Relaxed structures from a DFT study of these cases:
- an O vacancy near the interface of amorphous Al2O3 on amorphous InGa3Zn2O8
- an O vacancy with added H near the interface of amorphous Al2O3 on amorphous InGa3Zn2O8

They can include metastable forms and reference structures, such as a clean host or a free molecule. Learned potentials proposed many of the starting structures, and made any amorphous part.

A periodic cell (Al52Ga30HIn10O157Zn20, charge +1), relaxed in r2SCAN:
270
Lattice="11 0 0 0 11 0 0 0 25.3497" pbc="T T T"
Ga 8.353 3.902 0.223
O 7.867 9.377 0.232
O 0.285 9.904 0.274
In 2.511 3.904 0.427
Zn 7.58 0.339 0.715
Zn 3.616 0.684 0.69
O 5.599 7.188 0.732
Ga 9.588 9.092 0.927
Ga 5.537 5.228 0.953
Ga 3.436 7.337 1.007
O 5.802 3.195 1.204
O 3.68 5.464 1.168
O 8.947 5.455 1.156
O 1.513 7.725 1.205
In 10.98 6.187 1.254
O 8.964 2.81 1.605
O 2.998 2.3 1.673
Zn 10.912 2.87 1.687
O 3.305 10.098 1.717
O 0.366 0.992 1.757
Zn 1.452 9.711 1.889
O 8.99 10.559 2.134
O 6.279 0.356 2.175
O 0.779 4.459 2.321
O 9.864 7.799 2.325
Ga 6.04 2.098 2.616
Zn 8.299 6.412 2.749
O 6.015 5.504 2.792
O 3.933 7.82 2.781
O 7.256 8.004 3.091
Ga 10.297 0.382 3.152
Zn 8.679 3.682 3.258
Ga 5.625 7.28 3.317
Ga 3.864 9.862 3.438
Ga 2.828 2.015 3.451
In 7.294 10.016 3.464
O 0.389 9.839 3.591
O 4.652 2.547 3.862
Zn 4.773 4.581 3.892
O 0.95 6.719 3.869
Ga 10.719 8.081 3.946
O 7.27 2.456 3.957
O 2.877 0.345 4.116
Ga 1.265 4.816 4.067
O 10.017 1.864 4.27
O 8.732 5.246 4.283
Zn 2.795 7.139 4.314
O 5.427 9.788 4.397
O 1.756 2.948 4.574
O 3.11 5.214 4.664
O 8.665 10.692 4.925
O 2.963 8.912 5.031
Zn 1.617 10.345 5.109
Ga 8.329 1.535 5.21
O 5.186 7.227 5.156
Ga 5.514 2.461 5.552
O 5.907 4.278 5.619
O 10.069 8.026 5.631
Zn 10.732 2.912 5.834
O 0.534 4.708 5.821
Ga 4.63 8.858 5.957
O 6.685 1.178 6.156
In 7.82 5.003 6.173
Zn 4.806 5.877 6.407
O 8.782 2.89 6.491
In 2.471 3.867 6.498
Zn 10.783 6.351 6.57
O 4.067 2.42 6.724
In 9.141 9.583 6.681
O 0.637 10.305 6.712
O 4.542 10.449 6.991
O 7.107 9.18 7.199
O 0.994 2.458 7.415
O 9.181 5.814 7.438
Ga 6.317 10.816 7.392
O 1.365 7.048 7.489
Zn 1.592 0.612 7.719
O 3.651 5.081 7.729
O 6.315 6.011 7.668
O 4.223 8.038 7.769
Ga 0.919 8.752 7.779
O 8.909 0.269 8.067
Ga 4.468 1.902 8.435
In 8.042 2.205 8.45
O 10.163 8.873 8.439
O 6.144 1.15 8.729
Zn 2.892 6.671 8.742
In 6.172 7.846 8.736
Ga 3.878 9.773 8.669
O 3.158 0.733 8.896
Ga 5.452 4.826 8.925
O 2.07 9.482 8.976
O 7.15 3.993 9.085
Zn 8.815 5.096 9.149
Ga 0.426 2.739 9.171
O 9.705 3.244 9.477
O 4.522 3.287 9.637
O 5.488 9.708 9.63
O 0.29 0.905 9.765
O 1.609 3.995 9.827
Ga 9.521 7.919 9.841
Ga 9.637 10.947 9.772
O 4.748 6.238 9.972
O 7.769 7.446 9.951
O 10.013 6.225 10.334
Zn 1.945 0.013 10.386
Zn 6.287 0.251 10.626
O 8.271 1.03 10.55
O 2.008 6.927 10.664
Ga 3.091 3.361 10.767
O 9.84 9.461 10.954
In 0.679 5.421 11.241
O 2.988 9.83 11.446
O 2.518 1.766 11.504
In 9.21 2.662 11.54
Zn 7.933 6.29 11.53
Ga 4.42 6.178 11.797
Ga 2.187 8.286 11.927
O 8.329 4.489 12.05
O 0.092 3.531 12.087
O 3.56 4.509 12.148
O 5.486 0.988 12.191
O 6.123 6.543 12.379
Zn 3.752 0.254 12.571
Ga 1.084 1.655 12.71
O 10.27 1.209 12.821
Ga 9.842 8.984 12.764
O 3.518 7.4 12.907
O 8.547 7.673 12.89
O 0.615 8.357 13.093
O 0.38 5.727 13.379
O 1.907 0.162 13.492
Ga 6.454 2.042 13.458
Ga 6.73 7.885 13.467
Al 7.923 4.191 13.717
O 6.556 9.656 13.733
Zn 3.559 3.493 13.797
Al 0.148 4.076 13.897
O 1.526 2.875 14.026
O 9.538 9.983 14.307
O 7.766 0.951 14.406
Al 0.514 7.123 14.428
O 4.91 2.253 14.544
O 9.475 3.694 14.484
Ga 9.629 1.036 14.557
O 7.431 5.606 14.689
Al 3.677 7.422 14.691
Al 7.765 10.203 14.873
O 4.097 5.608 15.01
O 5.59 7.507 15.015
O 3.241 9.247 15.055
H 5.622 9.852 15.14
Al 1.939 10.522 15.1
O 2.019 6.845 15.267
Al 5.795 5.731 15.579
O 10.176 7.399 15.57
O 3.069 3.521 15.831
O 0.658 4.309 15.815
O 7.978 8.382 15.798
O 10.666 1.871 15.886
Al 1.493 2.53 15.89
Al 2.462 5.207 15.894
Al 8.547 6.579 15.863
O 0.599 9.782 16.048
O 2.324 0.962 16.065
O 5.653 9.884 16.15
Al 4.657 2.839 16.193
Al 9.836 9.213 16.167
Al 9.865 3.516 16.36
O 8.664 10.69 16.429
O 5.849 4.14 16.495
Al 3.998 9.415 16.642
Al 6.344 8.211 16.658
O 8.943 5.057 16.792
O 8.16 2.638 16.889
O 6.84 6.453 17.012
O 4.255 7.759 17.139
Al 7.407 4.177 17.339
Al 8.115 0.988 17.513
O 4.413 1.917 17.631
O 2.6 5.407 17.635
O 2.935 10.212 17.669
O 1.588 2.606 17.833
Al 1.175 9.671 17.777
Al 2.757 1.043 17.94
O 10.328 3.457 18.195
Al 2.986 7.058 18.186
O 1.486 7.987 18.184
O 10.264 9.132 18.157
O 6.594 0.525 18.276
O 6.84 8.587 18.327
Al 1.301 4.374 18.413
O 0.973 0.249 18.619
Al 10.978 1.838 18.635
O 0.168 5.717 18.558
O 9.432 0.867 18.694
Al 7.298 6.879 18.808
Al 9.514 5.043 18.934
O 9.048 6.869 18.909
Al 10.839 7.431 18.908
O 7.585 4.745 19.002
Al 5.252 1.532 19.187
Al 6.461 10.052 19.378
Al 9.543 10.245 19.423
O 3.517 0.938 19.668
O 4.829 9.352 19.713
O 3.543 6.826 19.815
O 6.051 6.452 19.995
O 6.051 2.924 20.09
O 1.972 4.276 20.108
O 8.033 9.946 20.227
O 0.573 1.922 20.315
Al 1.065 0.164 20.523
Al 6.234 4.716 20.486
O 5.867 0.479 20.608
O 0.26 7.495 20.635
O 2.178 9.748 20.589
O 9.839 4.741 20.663
Al 5.002 7.823 20.675
Al 3.853 10.467 20.693
O 10.524 10.335 20.837
Al 3.026 5.526 20.862
Al 1.404 3.059 21.295
O 4.463 4.621 21.379
Al 6.663 1.853 21.463
Al 0.107 5.851 21.537
Al 1.802 8.162 21.544
O 6.346 8.498 21.679
O 1.863 6.277 21.944
O 3.667 8.217 21.905
Al 7.684 9.527 21.924
O 8.338 2.356 21.974
O 7.258 4.904 22.003
Al 8.947 4.234 22.151
O 1.119 0.399 22.313
O 2.78 2.472 22.28
O 0.473 4.015 22.4
O 4.021 10.949 22.48
Al 10.712 10.18 22.643
Al 4.229 3.42 22.671
O 5.715 2.478 22.831
O 9.841 6.051 22.763
O 9.184 9.053 22.752
O 7.199 0.076 22.863
O 0.897 8.821 23.046
Al 2.592 0.839 23.071
Al 6.641 5.78 23.436
O 5.058 6.383 23.427
Al 8.518 1.347 23.456
Al 4.289 7.918 23.5
Al 5.472 10.81 23.54
Al 9.311 7.473 23.579
O 10.028 0.485 23.889
O 9.313 3.794 23.944
Al 0.076 3.99 24.084
O 7.642 7.11 24.069
O 5.451 9.153 24.169
O 4.114 3.51 24.43
O 2.957 8.016 24.649
O 2.168 0.573 24.722
Al 5.768 2.615 24.765
O 6.687 4.58 24.813
Al 1.133 8.382 24.792
O 5.171 0.888 24.896
O 7.586 1.922 24.859
O 0.971 5.185 25.001
O 10.343 7.7 25.005
O 0.556 2.612 25.083
Al 6.648 8.205 25.09
Al 0.454 0.765 25.239

A periodic cell (Al52Ga30HIn10O157Zn20, charge -1), relaxed in r2SCAN:
270
Lattice="11 0 0 0 11 0 0 0 25.3497" pbc="T T T"
Ga 8.368 3.937 0.222
O 7.88 9.406 0.184
O 0.293 9.916 0.257
In 2.499 3.908 0.458
O 5.571 7.188 0.628
Zn 7.609 0.374 0.734
Zn 3.612 0.672 0.689
Ga 9.588 9.107 0.916
Ga 5.529 5.238 0.966
Ga 3.449 7.358 0.989
O 3.675 5.481 1.138
O 8.96 5.496 1.113
O 5.777 3.21 1.195
O 1.526 7.743 1.176
In 0.004 6.2 1.269
O 8.978 2.841 1.584
O 2.997 2.278 1.666
Zn 10.916 2.854 1.712
O 3.298 10.069 1.688
O 0.357 0.975 1.767
Zn 1.433 9.73 1.906
O 8.988 10.577 2.101
O 6.263 0.367 2.152
O 0.829 4.441 2.279
O 9.858 7.816 2.303
Ga 6.022 2.109 2.616
Zn 8.292 6.415 2.736
O 5.998 5.528 2.785
O 3.941 7.807 2.768
O 7.232 8.023 2.991
Ga 10.27 0.376 3.19
Zn 8.724 3.663 3.288
Ga 5.627 7.298 3.366
Ga 3.847 9.838 3.423
Ga 2.817 2.003 3.454
In 7.279 10.028 3.454
O 0.374 9.829 3.597
O 0.918 6.701 3.785
O 4.634 2.541 3.859
O 7.28 2.474 3.908
Zn 4.769 4.586 3.911
Ga 10.693 8.069 3.949
O 2.855 0.318 4.09
Ga 1.263 4.792 4.055
O 9.99 1.919 4.24
O 8.714 5.269 4.269
Zn 2.756 7.129 4.281
O 5.416 9.734 4.368
O 1.749 2.945 4.566
O 3.089 5.229 4.654
O 8.699 10.709 4.868
O 2.955 8.886 5.014
Zn 1.612 10.325 5.133
Ga 8.289 1.545 5.192
O 5.21 7.205 5.181
Ga 5.443 2.45 5.581
O 5.874 4.259 5.613
O 10.026 7.997 5.627
O 0.495 4.712 5.788
Zn 10.673 2.921 5.871
Ga 4.622 8.832 5.967
O 6.623 1.124 6.055
In 7.8 5.013 6.176
Zn 4.796 5.85 6.43
O 8.713 2.897 6.481
In 2.415 3.879 6.539
Zn 10.734 6.329 6.581
O 3.999 2.413 6.743
In 9.109 9.581 6.671
O 0.581 10.28 6.713
O 4.516 10.432 6.976
O 7.065 9.153 7.176
O 0.924 2.483 7.435
Ga 6.301 10.813 7.356
O 9.165 5.777 7.489
O 1.301 7.034 7.506
Zn 1.524 0.636 7.691
O 6.317 5.978 7.673
O 3.636 5.082 7.763
O 4.211 8.018 7.76
Ga 0.843 8.738 7.805
O 8.815 0.262 8.039
Ga 4.402 1.901 8.462
In 8.005 2.223 8.464
O 10.091 8.894 8.516
O 6.094 1.152 8.684
Zn 2.877 6.698 8.705
Ga 3.845 9.76 8.652
In 6.174 7.816 8.759
O 3.104 0.7 8.891
Ga 5.438 4.812 8.964
O 2.044 9.422 8.972
Ga 0.363 2.72 9.221
O 7.112 3.984 9.194
Zn 8.772 5.081 9.207
O 9.635 3.211 9.525
O 5.444 9.672 9.643
O 0.222 0.859 9.721
O 4.485 3.272 9.682
Ga 9.575 10.884 9.735
O 1.617 3.944 9.848
Ga 9.457 7.906 9.932
O 4.824 6.284 9.98
O 7.72 7.385 10.061
Zn 1.843 10.976 10.329
O 9.956 6.208 10.449
Zn 6.3 0.193 10.542
O 8.192 0.947 10.559
O 2.088 6.896 10.643
Ga 3.088 3.355 10.86
O 9.778 9.456 11.025
In 0.708 5.404 11.142
O 2.94 9.822 11.371
O 2.459 1.76 11.557
In 9.095 2.542 11.627
Zn 7.917 6.187 11.678
Ga 4.462 6.287 11.782
Ga 2.194 8.274 11.878
O 10.935 3.538 11.972
O 5.352 0.99 12.078
O 3.61 4.602 12.148
O 8.149 4.356 12.244
Zn 3.655 0.216 12.465
O 6.129 6.687 12.475
Ga 1.098 1.567 12.819
Ga 9.835 9.069 12.843
O 10.325 1.104 12.858
O 3.535 7.471 12.946
O 8.601 7.674 13.036
O 0.638 8.329 13.017
O 0.641 5.619 13.345
Ga 6.236 1.704 13.477
Ga 6.817 8.065 13.484
O 2.002 0.115 13.562
O 6.754 9.868 13.649
O 8.064 2.021 13.68
Al -0.001 4.038 13.662
Zn 4.191 4.038 13.885
Al 7.796 3.999 13.931
O 6.007 3.469 13.952
O 1.247 2.876 14.107
Al 0.659 7.074 14.273
O 9.744 10.019 14.436
Ga 9.508 0.948 14.587
O 9.536 3.998 14.64
Al 3.765 7.516 14.738
H 5.692 0.952 14.856
O 7.468 5.52 14.925
O 4.196 5.726 15.028
O 5.801 7.63 15.094
O 3.415 9.291 15.107
Al 2.065 10.495 15.17
Al 6.72 10.616 15.183
O 2.081 6.879 15.274
O 10.346 7.272 15.405
O 3.164 3.538 15.598
Al 5.859 5.889 15.696
Al 2.387 5.207 15.775
Al 8.745 6.527 15.807
O 8.12 0.366 15.928
Al 1.454 2.52 15.859
Al 10.016 9.015 15.936
O 10.576 1.913 15.971
O 2.342 0.985 16.08
O 8.309 8.311 16.08
O 0.736 9.671 16.058
O 0.809 4.337 16.208
Al 9.866 3.597 16.418
O 5.815 9.832 16.451
Al 4.154 9.36 16.727
O 5.697 4.412 16.808
Al 6.666 8.272 16.78
O 8.086 2.911 16.93
O 9.072 5.199 16.982
Al 4.136 3.719 17.068
O 4.217 7.651 17.078
O 6.888 6.492 17.189
Al 7.383 4.477 17.401
Al 7.982 1.239 17.473
O 2.904 5.168 17.569
O 2.999 10.207 17.637
O 4.294 2.204 17.84
O 1.623 2.556 17.816
Al 1.246 9.612 17.788
Al 2.754 1.032 17.945
O 10.337 9.12 18.147
Al 3.034 6.965 18.166
O 1.556 7.921 18.191
O 6.545 0.647 18.322
O 10.368 3.466 18.252
Al 1.191 4.309 18.254
O 9.411 0.821 18.468
Al 10.979 1.792 18.538
O 6.976 8.622 18.495
O 0.995 0.217 18.576
O 0.249 5.757 18.559
Al 9.567 5.091 18.971
Al 7.386 6.914 18.97
Al 10.887 7.453 18.957
O 7.633 4.821 19.115
O 9.128 6.906 19.103
Al 5.213 1.587 19.271
Al 6.463 10.113 19.446
Al 9.552 10.261 19.351
O 3.491 0.885 19.685
O 4.819 9.355 19.659
O 3.576 6.774 19.794
O 1.963 4.261 20.02
O 6.088 2.938 20.141
O 6.072 6.471 20.079
O 0.552 1.902 20.247
O 8.067 10.145 20.247
Al 1.082 0.16 20.477
Al 6.263 4.726 20.538
O 5.83 0.495 20.646
O 2.16 9.717 20.55
O 9.905 4.732 20.682
O 0.312 7.494 20.673
Al 5.027 7.843 20.667
Al 3.836 10.414 20.704
Al 3.024 5.48 20.827
O 10.535 10.346 20.778
Al 1.391 3.052 21.224
O 4.461 4.589 21.354
Al 6.689 1.839 21.505
Al 1.821 8.161 21.55
Al 0.153 5.839 21.564
O 6.381 8.628 21.578
O 1.917 6.261 21.943
O 3.691 8.273 21.871
Al 7.726 9.618 21.912
O 8.364 2.378 21.966
O 7.293 4.912 22.032
O 2.779 2.469 22.224
Al 8.975 4.244 22.152
O 1.132 0.405 22.262
O 0.523 4.005 22.397
O 4.007 10.947 22.477
Al 10.73 10.202 22.604
Al 4.218 3.413 22.664
O 9.206 9.076 22.721
O 5.716 2.492 22.841
O 9.867 6.056 22.768
O 7.209 0.145 22.85
O 0.916 8.843 23.03
Al 2.586 0.855 23.05
O 5.089 6.423 23.281
Al 6.654 5.796 23.445
Al 8.558 1.414 23.475
Al 4.3 7.934 23.48
Al 5.473 10.838 23.524
Al 9.329 7.493 23.564
O 10.05 0.507 23.861
O 9.336 3.768 23.93
O 7.652 7.141 24.034
Al 0.103 3.979 24.082
O 5.475 9.169 24.118
O 4.092 3.516 24.416
O 2.964 8.022 24.612
O 2.167 0.578 24.697
Al 5.755 2.627 24.771
O 6.687 4.604 24.811
Al 1.138 8.403 24.786
O 5.157 0.901 24.88
O 7.582 1.948 24.86
O 0.972 5.194 24.987
O 10.356 7.722 24.983
O 0.565 2.607 25.086
Al 6.661 8.233 25.07
Al 0.464 0.768 25.25

A periodic cell (Al52Ga30HIn10O157Zn20, charge -1), relaxed in r2SCAN:
270
Lattice="11 0 0 0 11 0 0 0 25.3497" pbc="T T T"
Ga 8.378 3.926 0.213
O 7.895 9.401 0.185
O 0.306 9.919 0.258
In 2.515 3.907 0.444
Zn 7.62 0.373 0.721
Zn 3.634 0.674 0.684
O 5.597 7.188 0.654
Ga 9.602 9.107 0.914
Ga 5.545 5.239 0.957
Ga 3.447 7.35 1.006
O 3.688 5.476 1.143
O 8.964 5.486 1.111
O 5.796 3.208 1.191
O 1.527 7.742 1.189
In 0.004 6.199 1.26
O 8.983 2.83 1.581
O 3.009 2.283 1.66
Zn 10.924 2.863 1.698
O 3.311 10.083 1.699
O 0.369 0.984 1.759
Zn 1.448 9.729 1.902
O 6.276 0.362 2.141
O 8.996 10.574 2.102
O 0.824 4.451 2.285
O 9.862 7.81 2.3
Ga 6.027 2.101 2.608
Zn 8.297 6.406 2.731
O 6.005 5.518 2.786
O 3.945 7.811 2.777
O 7.243 8.015 3.016
Ga 10.283 0.381 3.171
Zn 8.72 3.643 3.285
Ga 2.817 2 3.444
Ga 5.632 7.287 3.357
Ga 3.853 9.848 3.435
In 7.285 10.024 3.447
O 0.375 9.828 3.589
O 0.93 6.709 3.814
O 4.638 2.53 3.852
O 7.272 2.453 3.922
Zn 4.764 4.573 3.893
Ga 10.694 8.07 3.945
O 2.844 0.322 4.098
Ga 1.267 4.8 4.056
O 9.986 1.904 4.236
O 8.72 5.251 4.26
Zn 2.769 7.137 4.302
O 5.422 9.766 4.38
O 1.75 2.946 4.555
O 3.097 5.227 4.651
O 8.682 10.697 4.885
O 2.966 8.899 5.026
Zn 1.601 10.317 5.13
Ga 8.293 1.531 5.204
O 5.21 7.219 5.176
Ga 5.458 2.443 5.569
O 5.873 4.257 5.602
O 10.016 7.989 5.619
Zn 10.683 2.906 5.848
O 0.5 4.7 5.792
Ga 4.642 8.85 5.972
O 6.642 1.145 6.116
In 7.797 5.006 6.158
Zn 4.79 5.849 6.405
O 8.73 2.892 6.483
In 2.417 3.856 6.53
Zn 10.734 6.321 6.561
O 4.009 2.4 6.729
In 9.097 9.562 6.672
O 0.551 10.27 6.7
O 4.534 10.443 7
O 7.05 9.133 7.174
O 0.921 2.434 7.409
Ga 6.324 10.806 7.399
O 9.156 5.787 7.468
O 1.296 7.031 7.491
Zn 1.56 0.596 7.664
O 3.629 5.077 7.739
O 6.305 5.978 7.662
O 4.202 8.024 7.761
Ga 0.824 8.729 7.796
O 8.771 0.232 8.064
Ga 4.416 1.877 8.443
In 7.985 2.211 8.454
O 10.078 8.877 8.524
O 6.095 1.133 8.735
Zn 2.869 6.694 8.689
Ga 3.846 9.758 8.665
In 6.155 7.809 8.757
O 3.099 0.711 8.9
Ga 5.415 4.806 8.931
O 2.028 9.46 8.928
Ga 0.333 2.684 9.177
O 7.093 3.978 9.171
Zn 8.754 5.063 9.164
O 9.617 3.2 9.524
O 4.474 3.264 9.649
O 5.438 9.664 9.662
O 0.178 0.856 9.771
O 1.563 3.94 9.788
Ga 9.545 10.856 9.76
Ga 9.431 7.883 9.931
O 4.765 6.264 9.954
O 7.688 7.378 10.067
Zn 1.815 10.97 10.322
O 9.901 6.169 10.45
Zn 6.292 0.177 10.613
O 8.191 0.926 10.604
O 1.998 6.932 10.6
Ga 3.036 3.335 10.763
O 9.748 9.414 11.046
In 0.686 5.407 11.124
O 2.897 9.803 11.363
O 2.45 1.756 11.528
In 9.111 2.539 11.607
Zn 7.931 6.119 11.634
Ga 4.429 6.228 11.758
Ga 2.13 8.262 11.884
O 10.973 3.548 12.004
O 3.51 4.578 12.077
O 5.391 0.898 12.199
O 8.081 4.279 12.24
Zn 3.645 0.194 12.447
O 6.112 6.55 12.438
Ga 1.085 1.596 12.796
O 10.283 1.214 12.943
O 3.521 7.447 12.876
Ga 9.781 8.986 12.863
O 8.609 7.529 13.036
O 0.612 8.338 13.077
O 0.64 5.692 13.333
Ga 6.793 7.934 13.417
O 1.95 0.119 13.513
O 6.899 9.717 13.616
Al 0.158 4.078 13.686
Ga 6.196 1.408 13.756
Zn 3.652 3.792 13.792
O 7.939 2.147 13.864
Al 8.068 3.982 13.95
O 1.459 2.928 14.056
Al 0.609 7.091 14.365
O 9.68 10.004 14.412
O 5.216 2.836 14.468
O 9.691 4.015 14.629
Al 3.738 7.475 14.649
Ga 9.548 0.99 14.662
O 7.453 5.418 14.844
H 6.043 0.537 15.04
O 4.134 5.663 14.973
O 5.719 7.526 15.033
O 3.389 9.275 15.05
Al 2.046 10.512 15.122
O 2.083 6.905 15.292
Al 7.219 10.088 15.285
O 10.238 7.344 15.48
Al 5.819 5.757 15.578
O 3.118 3.561 15.773
O 10.665 1.962 15.943
Al 1.517 2.581 15.896
Al 2.503 5.26 15.937
Al 8.606 6.59 15.865
O 8.356 0.248 16.035
O 2.367 1.008 16.017
O 8.097 8.469 15.99
Al 9.973 9.1 16.006
O 0.712 9.734 16.03
Al 4.729 2.99 16.192
O 0.821 4.366 16.169
Al 9.997 3.665 16.432
O 5.858 9.794 16.406
Al 4.175 9.454 16.625
O 5.782 4.308 16.694
O 8.149 2.877 16.913
O 9.08 5.202 16.936
Al 6.358 8.142 16.872
O 6.953 6.445 17.083
O 4.376 7.778 17.187
Al 7.426 4.435 17.372
Al 8.09 1.224 17.498
O 4.503 1.926 17.54
O 3.013 10.24 17.578
O 2.732 5.457 17.663
Al 1.259 9.686 17.747
O 1.676 2.583 17.839
Al 2.834 1.069 17.879
O 10.282 9.161 18.066
Al 3.066 7.105 18.209
O 1.558 8.031 18.218
O 6.674 0.593 18.326
O 10.408 3.497 18.255
Al 1.32 4.41 18.285
O 9.488 0.878 18.533
O 6.939 8.54 18.505
O 1.026 0.239 18.59
Al 0.058 1.849 18.571
O 0.242 5.786 18.57
Al 10.908 7.481 18.945
Al 9.604 5.101 18.965
Al 7.41 6.87 18.987
Al 5.302 1.573 19.15
O 7.646 4.85 19.082
O 9.145 6.927 19.083
Al 9.587 10.291 19.349
Al 6.504 10.074 19.426
O 3.575 0.985 19.598
O 4.843 9.388 19.677
O 3.58 6.874 19.847
O 6.109 2.94 20.077
O 1.983 4.304 20.054
O 6.064 6.465 20.072
O 8.101 10.106 20.233
O 0.599 1.918 20.279
Al 1.107 0.174 20.491
Al 6.246 4.725 20.519
O 5.845 0.5 20.612
O 2.25 9.797 20.581
O 9.914 4.75 20.681
O 0.349 7.533 20.662
Al 5.031 7.872 20.678
Al 3.922 10.541 20.669
Al 3.051 5.527 20.829
O 10.575 10.329 20.773
Al 1.423 3.085 21.238
O 4.477 4.602 21.35
Al 6.689 1.857 21.466
Al 1.876 8.196 21.547
Al 0.176 5.869 21.555
O 6.409 8.61 21.588
O 3.718 8.273 21.917
Al 7.748 9.607 21.905
O 8.367 2.377 21.952
O 7.298 4.912 22.012
O 1.932 6.285 21.954
Al 8.986 4.252 22.14
O 2.795 2.474 22.231
O 1.132 0.416 22.284
O 0.537 4.026 22.4
O 4.043 10.989 22.469
Al 10.751 10.2 22.608
Al 4.233 3.422 22.656
O 9.228 9.079 22.724
O 7.223 0.131 22.842
O 5.734 2.504 22.817
O 9.884 6.074 22.758
O 0.943 8.852 23.035
Al 2.6 0.858 23.052
O 5.098 6.405 23.331
Al 6.671 5.79 23.436
Al 8.558 1.4 23.454
Al 4.314 7.922 23.508
Al 5.493 10.833 23.525
Al 9.342 7.497 23.563
O 10.052 0.506 23.863
O 9.345 3.787 23.921
O 7.667 7.136 24.034
Al 0.111 3.991 24.077
O 5.487 9.168 24.132
O 4.112 3.517 24.41
O 2.977 8.022 24.639
O 2.185 0.583 24.701
O 7.598 1.949 24.846
Al 5.775 2.633 24.759
O 6.701 4.595 24.803
Al 1.153 8.403 24.786
O 5.182 0.906 24.877
O 0.986 5.196 24.991
O 10.369 7.723 24.983
O 0.573 2.613 25.079
Al 6.676 8.226 25.073
Al 0.475 0.772 25.24
